Relaxed crystal structures

V8GaSi7As8 (P-4m2), relaxed in r2SCAN:
{"group": "P-4m2", "cell": {"a": 6.792, "c": 7.466}, "sites": [["Ga", "1a", 0, 0, 0], ["Si", "1b", 0.5, 0.5, 0], ["Si", "2g", 0, 0.5, -0.0012], ["Si", "4h", 0.2509, 0.2509, 0], ["V", "4j", 0.2554, 0, 0.257], ["V", "4k", 0.2503, 0.5, 0.2531], ["As", "4j", 0.2485, 0, 0.6163], ["As", "4k", 0.2498, 0.5, 0.6122]]}

V18PtSi18As17 (P4mm), relaxed in r2SCAN:
{"group": "P4mm", "cell": {"a": 10.193, "c": 7.419}, "sites": [["Pt", "1a", 0, 0, 0.6086], ["As", "4e", 0.3325, 0, 0.6145], ["As", "4d", 0.3347, 0.3347, 0.6121], ["As", "4d", 0.1643, 0.1643, 0.3898], ["As", "4f", 0.1669, 0.5, 0.3871], ["As", "1b", 0.5, 0.5, 0.3862], ["V", "1a", 0, 0, 0.2551], ["V", "4e", 0.3346, 0, 0.253], ["V", "4d", 0.3336, 0.3336, 0.2542], ["V", "4d", 0.1725, 0.1725, 0.7451], ["V", "4f", 0.1673, 0.5, 0.7468], ["V", "1b", 0.5, 0.5, 0.7463], ["Si", "4e", 0.1666, 0, -0.0059], ["Si", "2c", 0.5, 0, -0.0008], ["Si", "8g", 0.1669, 0.3336, 0.0004], ["Si", "4f", 0.3335, 0.5, 0.0008]]}

V8PtSi7As8 (P-4m2), relaxed in r2SCAN:
{"group": "P-4m2", "cell": {"a": 6.822, "c": 7.499}, "sites": [["Pt", "1a", 0, 0, 0], ["Si", "1b", 0.5, 0.5, 0], ["Si", "2g", 0, 0.5, -0.0019], ["Si", "4h", 0.2484, 0.2484, 0], ["V", "4j", 0.2623, 0, 0.2639], ["V", "4k", 0.2507, 0.5, 0.2532], ["As", "4j", 0.2487, 0, 0.6195], ["As", "4k", 0.2516, 0.5, 0.6105]]}

V2Si3As (P4/nmm), relaxed in r2SCAN:
{"group": "P4/nmm", "origin": 2, "cell": {"a": 3.17, "c": 15.721}, "sites": [["Si", "2c", 0.25, 0.25, 0.0413], ["V", "2c", 0.25, 0.25, 0.8777], ["Si", "2c", 0.25, 0.25, 0.2013], ["Si", "2c", 0.25, 0.25, 0.7194], ["V", "2c", 0.25, 0.25, 0.369], ["As", "2c", 0.25, 0.25, 0.5582]]}

V8GeSi8As7 (P4mm), relaxed in r2SCAN:
{"group": "P4mm", "cell": {"a": 6.771, "c": 7.455}, "sites": [["Ge", "1a", 0, 0, 0.6131], ["As", "2c", 0.5, 0, 0.614], ["As", "1b", 0.5, 0.5, 0.6137], ["As", "4d", 0.2467, 0.2467, 0.3868], ["V", "1a", 0, 0, 0.2474], ["V", "2c", 0.5, 0, 0.252], ["V", "1b", 0.5, 0.5, 0.2544], ["V", "4d", 0.2521, 0.2521, 0.7468], ["Si", "4e", 0.2501, 0, -0.0035], ["Si", "4f", 0.2503, 0.5, 0.0004]]}

V2GeSiAs2 (P-4m2), relaxed in revTPSS:
{"group": "P-4m2", "cell": {"a": 3.411, "c": 7.449}, "sites": [["Si", "1a", 0, 0, 0], ["Ge", "1b", 0.5, 0.5, 0], ["V", "2g", 0, 0.5, 0.2572], ["As", "2g", 0, 0.5, 0.6121]]}

V8Si8As7Te (P4mm), relaxed in revTPSS:
{"group": "P4mm", "cell": {"a": 6.787, "c": 7.459}, "sites": [["Te", "1a", 0, 0, 0.6134], ["As", "2c", 0.5, 0, 0.616], ["As", "1b", 0.5, 0.5, 0.6142], ["As", "4d", 0.2535, 0.2535, 0.3812], ["V", "1a", 0, 0, 0.2493], ["V", "2c", 0.5, 0, 0.2537], ["V", "1b", 0.5, 0.5, 0.2526], ["V", "4d", 0.2554, 0.2554, 0.7498], ["Si", "4e", 0.2513, 0, 0.0005], ["Si", "4f", 0.2504, 0.5, 0.0021]]}

V4Si4As3Te (P4mm), relaxed in r2SCAN:
{"group": "P4mm", "cell": {"a": 4.861, "c": 7.576}, "sites": [["Te", "1a", 0, 0, 0.612], ["As", "1b", 0.5, 0.5, 0.6206], ["As", "2c", 0.5, 0, 0.3724], ["V", "1a", 0, 0, 0.2468], ["V", "1b", 0.5, 0.5, 0.2519], ["V", "2c", 0.5, 0, 0.7556], ["Si", "4d", 0.2508, 0.2508, 0.0026]]}

V16Si16As15Te (P4mm), relaxed in r2SCAN:
{"group": "P4mm", "cell": {"a": 4.809, "c": 29.913}, "sites": [["Si", "4d", 0.2502, 0.2502, 0], ["V", "1a", 0, 0, 0.0627], ["V", "1b", 0.5, 0.5, 0.0638], ["As", "2c", 0.5, 0, 0.0944], ["Te", "1a", 0, 0, 0.1554], ["As", "1b", 0.5, 0.5, 0.1578], ["V", "2c", 0.5, 0, 0.1922], ["Si", "4d", 0.2504, 0.2504, 0.2553], ["V", "1a", 0, 0, 0.3177], ["V", "1b", 0.5, 0.5, 0.3178], ["As", "2c", 0.5, 0, 0.3506], ["As", "1a", 0, 0, 0.408], ["As", "1b", 0.5, 0.5, 0.408], ["V", "2c", 0.5, 0, 0.4405], ["Si", "4d", 0.25, 0.25, 0.5035], ["V", "1a", 0, 0, 0.5663], ["V", "1b", 0.5, 0.5, 0.5663], ["As", "2c", 0.5, 0, 0.599], ["As", "1a", 0, 0, 0.6564], ["As", "1b", 0.5, 0.5, 0.6564], ["V", "2c", 0.5, 0, 0.689], ["Si", "4d", 0.25, 0.25, 0.7518], ["V", "1a", 0, 0, 0.8148], ["V", "1b", 0.5, 0.5, 0.8148], ["As", "2c", 0.5, 0, 0.8473], ["As", "1a", 0, 0, 0.9048], ["As", "1b", 0.5, 0.5, 0.9047], ["V", "2c", 0.5, 0, 0.9376]]}

V4Si4SbAs3 (P4mm), relaxed in revTPSS:
{"group": "P4mm", "cell": {"a": 4.819, "c": 7.538}, "sites": [["Sb", "1a", 0, 0, 0.606], ["As", "1b", 0.5, 0.5, 0.6143], ["As", "2c", 0.5, 0, 0.3749], ["V", "1a", 0, 0, 0.2422], ["V", "1b", 0.5, 0.5, 0.2491], ["V", "2c", 0.5, 0, 0.7507], ["Si", "4d", 0.2505, 0.2505, -0.0027]]}

V18Si18As17Te (Cmm2), relaxed in r2SCAN:
{"group": "Cmm2", "cell": {"a": 4.807, "b": 14.422, "c": 22.407}, "sites": [["Si", "8f", 0.25, 0.0835, 0], ["Si", "4c", 0.25, 0.25, 0.0005], ["V", "2a", 0, 0, 0.0834], ["V", "4e", 0, 0.3337, 0.0849], ["As", "2b", 0, 0.5, 0.1255], ["As", "4e", 0, 0.1694, 0.1278], ["Te", "2a", 0, 0, 0.2059], ["As", "4e", 0, 0.3321, 0.2078], ["V", "2b", 0, 0.5, 0.2539], ["V", "4e", 0, 0.1697, 0.253], ["Si", "8f", 0.2503, 0.0837, 0.3376], ["Si", "4c", 0.25, 0.25, 0.3374], ["V", "2a", 0, 0, 0.4209], ["V", "4e", 0, 0.3333, 0.4211], ["As", "2b", 0, 0.5, 0.4649], ["As", "4e", 0, 0.1667, 0.4649], ["As", "2a", 0, 0, 0.5411], ["As", "4e", 0, 0.3333, 0.5412], ["V", "2b", 0, 0.5, 0.5848], ["V", "4e", 0, 0.1667, 0.5849], ["Si", "8f", 0.25, 0.0833, 0.6688], ["Si", "4c", 0.25, 0.25, 0.6688], ["V", "2a", 0, 0, 0.7528], ["V", "4e", 0, 0.3333, 0.7528], ["As", "2b", 0, 0.5, 0.7965], ["As", "4e", 0, 0.1667, 0.7965], ["As", "2a", 0, 0, 0.8728], ["As", "4e", 0, 0.3333, 0.8727], ["V", "2b", 0, 0.5, 0.9166], ["V", "4e", 0, 0.1668, 0.9166]]}

V24Si24SbAs22Te (P4mm), relaxed in r2SCAN:
{"group": "P4mm", "cell": {"a": 6.806, "c": 22.449}, "sites": [["Si", "4e", 0.2502, 0, 0.0004], ["Si", "4f", 0.2497, 0.5, 0], ["V", "1a", 0, 0, 0.0839], ["V", "1b", 0.5, 0.5, 0.0827], ["V", "2c", 0.5, 0, 0.085], ["As", "4d", 0.2526, 0.2526, 0.1269], ["Te", "1a", 0, 0, 0.2067], ["Sb", "1b", 0.5, 0.5, 0.2062], ["As", "2c", 0.5, 0, 0.2096], ["V", "4d", 0.2491, 0.2491, 0.2554], ["Si", "4e", 0.2503, 0, 0.3394], ["Si", "4f", 0.2497, 0.5, 0.3388], ["V", "1a", 0, 0, 0.4226], ["V", "1b", 0.5, 0.5, 0.4223], ["V", "2c", 0.5, 0, 0.4226], ["As", "4d", 0.2501, 0.2501, 0.4662], ["As", "1a", 0, 0, 0.5424], ["As", "1b", 0.5, 0.5, 0.5423], ["As", "2c", 0.5, 0, 0.5424], ["V", "4d", 0.25, 0.25, 0.5859], ["Si", "4e", 0.25, 0, 0.6697], ["Si", "4f", 0.25, 0.5, 0.6697], ["V", "1a", 0, 0, 0.7535], ["V", "1b", 0.5, 0.5, 0.7535], ["V", "2c", 0.5, 0, 0.7535], ["As", "4d", 0.25, 0.25, 0.797], ["As", "1a", 0, 0, 0.8731], ["As", "1b", 0.5, 0.5, 0.8731], ["As", "2c", 0.5, 0, 0.873], ["V", "4d", 0.2498, 0.2498, 0.9168]]}

V24Si24SbAs22Te (Cm), relaxed in r2SCAN:
{"group": "Cm", "cell": {"a": 9.627, "b": 9.626, "c": 22.437, "beta": 90.08}, "sites": [["Si", "4b", 0.1244, 0.1255, 0.0012], ["Si", "4b", 0.3751, 0.1254, 0.0009], ["Si", "4b", 0.625, 0.1248, 0], ["Si", "4b", 0.8744, 0.1248, 0.0003], ["V", "2a", 0.9944, 0, 0.0843], ["V", "2a", 0.5058, 0, 0.0841], ["V", "4b", 0.2497, 0.256, 0.0849], ["Sb", "2a", 0.2541, 0, 0.1304], ["As", "2a", 0.7466, 0, 0.1285], ["As", "4b", 0.0001, 0.2534, 0.1282], ["Te", "2a", 0.996, 0, 0.2087], ["As", "2a", 0.499, 0, 0.2099], ["As", "4b", 0.2478, 0.2507, 0.2103], ["V", "2a", 0.2527, 0, 0.256], ["V", "2a", 0.7429, 0, 0.255], ["V", "4b", -0.0017, 0.255, 0.2547], ["Si", "4b", 0.1237, 0.1256, 0.3391], ["Si", "4b", 0.3737, 0.1249, 0.3394], ["Si", "4b", 0.6231, 0.1248, 0.3393], ["Si", "4b", 0.8728, 0.1254, 0.3389], ["V", "2a", -0.0015, 0, 0.4222], ["V", "2a", 0.4987, 0, 0.4229], ["V", "4b", 0.2486, 0.2501, 0.4226], ["As", "2a", 0.2487, 0, 0.4664], ["As", "2a", 0.7489, 0, 0.4664], ["As", "4b", -0.0012, 0.2499, 0.4664], ["As", "2a", -0.0014, 0, 0.5423], ["As", "2a", 0.4986, 0, 0.5424], ["As", "4b", 0.2486, 0.25, 0.5424], ["V", "2a", 0.2487, 0, 0.5861], ["V", "2a", 0.7488, 0, 0.5861], ["V", "4b", -0.0012, 0.25, 0.5861], ["Si", "4b", 0.1241, 0.125, 0.6699], ["Si", "4b", 0.374, 0.125, 0.6699], ["Si", "4b", 0.624, 0.125, 0.6699], ["Si", "4b", 0.8741, 0.125, 0.6699], ["V", "2a", -0.0006, 0, 0.7537], ["V", "2a", 0.4993, 0, 0.7537], ["V", "4b", 0.2493, 0.2499, 0.7537], ["As", "2a", 0.2495, 0, 0.7975], ["As", "2a", 0.7495, 0, 0.7973], ["As", "4b", -0.0005, 0.25, 0.7974], ["As", "2a", -0.0006, 0, 0.8733], ["As", "2a", 0.499, 0, 0.8733], ["As", "4b", 0.2492, 0.2498, 0.8733], ["V", "2a", 0.2493, 0, 0.9177], ["V", "2a", 0.7496, 0, 0.9166], ["V", "4b", -0.0006, 0.2499, 0.917]]}
